Relaxed structures: CrCu3Te4

In CrCu3Te4, every Cu atom was replaced by Fe, Co or Cd. Each began in the structure of CrCu3Te4, and the atoms and the lattice relaxed within its symmetry.

CrCo3Te4 (P-43m), spin-polarized, relaxed in r2SCAN (GPAW) (doubtful):
{"group": "P-43m", "cell": {"a": 5.753}, "sites": [["Co", "3c", 0, 0.5, 0.5], ["Cr", "1b", 0.5, 0.5, 0.5], ["Te", "4e", 0.2319, 0.2319, 0.2319]]}

CrCd3Te4 (P-43m), spin-polarized, relaxed in PBEsol (VASP):
{"group": "P-43m", "cell": {"a": 6.395}, "sites": [["Cd", "3c", 0, 0.5, 0.5], ["Cr", "1b", 0.5, 0.5, 0.5], ["Te", "4e", 0.2424, 0.2424, 0.2424]]}

CrCd3Te4 (P-43m), spin-polarized, relaxed in r2SCAN (GPAW):
{"group": "P-43m", "cell": {"a": 6.501}, "sites": [["Cd", "3c", 0, 0.5, 0.5], ["Cr", "1b", 0.5, 0.5, 0.5], ["Te", "4e", 0.2461, 0.2461, 0.2461]]}

CrCd3Te4 (P-43m), held on the lattice of CrCu3Te4, spin-polarized, relaxed in PBEsol (VASP):
{"group": "P-43m", "cell": {"a": 5.81}, "sites": [["Cd", "3c", 0, 0.5, 0.5], ["Cr", "1b", 0.5, 0.5, 0.5], ["Te", "4e", 0.2077, 0.2077, 0.2077]]}

CrCd3Te4 (P-43m), held on the lattice of CrCu3Te4, spin-polarized, relaxed in r2SCAN (GPAW):
{"group": "P-43m", "cell": {"a": 5.923}, "sites": [["Cd", "3c", 0, 0.5, 0.5], ["Cr", "1b", 0.5, 0.5, 0.5], ["Te", "4e", 0.2142, 0.2142, 0.2142]]}
